Relaxed structures: Fm-3m PbTe(100) on R-3m TlSbTe2(10-14)

2 cells of PbTe(100) on 1 of TlSbTe2(10-14), with [011] along [1-210]; the film is strained by +1.1% and −3.3% in the plane and +0.3% along its normal. The learned potential PET-MAD placed the film on the substrate, for up to three pairs of terminations. DFT then relaxed up to 6 Å on each side of the interface, with the rest of the substrate held and the rest of the film rigid, and the same atoms of each slab alone.

The interface (14 Pb, 7 Sb, 28 Te and 7 Tl atoms), relaxed in r2SCAN+rVV10:
56
Lattice="4.4486 0 0 0 9.302 0 0 0 56" pbc="T T F"
Te 2.215 8.529 6.929
Tl 4.444 5.963 6.959
Sb 4.447 1.208 7.211
Te 2.215 3.542 7.176
Te 4.442 1.358 10.063
Sb 2.216 3.582 10.093
Tl 2.221 8.142 10.213
Te 4.444 5.655 10.288
Te 2.224 3.304 13.32
Tl 0 0.792 13.444
Sb 0 5.443 13.444
Te 2.224 7.583 13.567
Te 0 5.431 16.532
Tl 2.224 2.92 16.655
Sb 2.224 7.571 16.655
Te 0 0.408 16.779
Te 2.224 7.558 19.744
Sb 0 0.396 19.867
Tl 0 5.047 19.867
Te 2.224 2.536 19.99
Te 4.443 0.254 22.905
Sb 2.218 2.369 23.071
Tl 2.217 7.019 23.075
Te 4.442 4.506 23.241
Te 2.214 2.295 26.176
Sb 4.438 4.443 26.274
Te 2.213 6.564 26.33
Tl 4.437 9.049 26.265
Te 4.433 4.371 29.445
Pb 2.207 2.021 29.521
Pb 2.207 6.693 29.502
Te 4.432 9.031 29.537
Te 2.204 2.054 32.716
Pb 4.428 9.008 32.73
Pb 4.428 4.378 32.756
Te 2.204 6.693 32.769
Pb 2.202 2.054 35.979
Te 4.426 4.379 35.979
Pb 2.202 6.705 35.979
Te 4.426 9.03 35.979
Te 2.202 2.054 39.242
Pb 4.426 4.379 39.242
Te 2.202 6.705 39.242
Pb 4.426 9.03 39.242
Pb 2.202 2.054 42.506
Te 4.426 4.379 42.506
Pb 2.202 6.705 42.506
Te 4.426 9.03 42.506
Te 2.201 2.05 45.788
Te 2.201 6.701 45.788
Pb 4.428 4.379 45.894
Pb 4.428 9.03 45.894
Pb 2.197 2.063 48.866
Pb 2.197 6.714 48.866
Te 4.421 4.382 49.026
Te 4.421 9.033 49.026

The strained slab of Fm-3m PbTe(100) alone (14 Pb and 14 Te atoms), relaxed in r2SCAN+rVV10:
28
Lattice="4.4486 0 0 0 9.302 0 0 0 33.6" pbc="T T F"
Te 4.418 4.333 7.026
Te 4.418 8.984 7.026
Pb 2.194 2.012 7.217
Pb 2.194 6.663 7.217
Pb 4.419 4.334 10.156
Pb 4.419 8.985 10.156
Te 2.194 2.009 10.274
Te 2.194 6.66 10.274
Pb 2.196 2.008 13.536
Te 4.42 4.333 13.536
Pb 2.196 6.659 13.536
Te 4.42 8.984 13.536
Te 2.196 2.008 16.799
Pb 4.42 4.333 16.799
Te 2.196 6.659 16.799
Pb 4.42 8.984 16.799
Pb 2.196 2.008 20.062
Te 4.42 4.333 20.062
Pb 2.196 6.659 20.062
Te 4.42 8.984 20.062
Te 2.195 2.004 23.345
Te 2.195 6.655 23.345
Pb 4.421 4.333 23.451
Pb 4.421 8.984 23.451
Pb 2.191 2.017 26.422
Pb 2.191 6.668 26.422
Te 4.415 4.336 26.583
Te 4.415 8.987 26.583
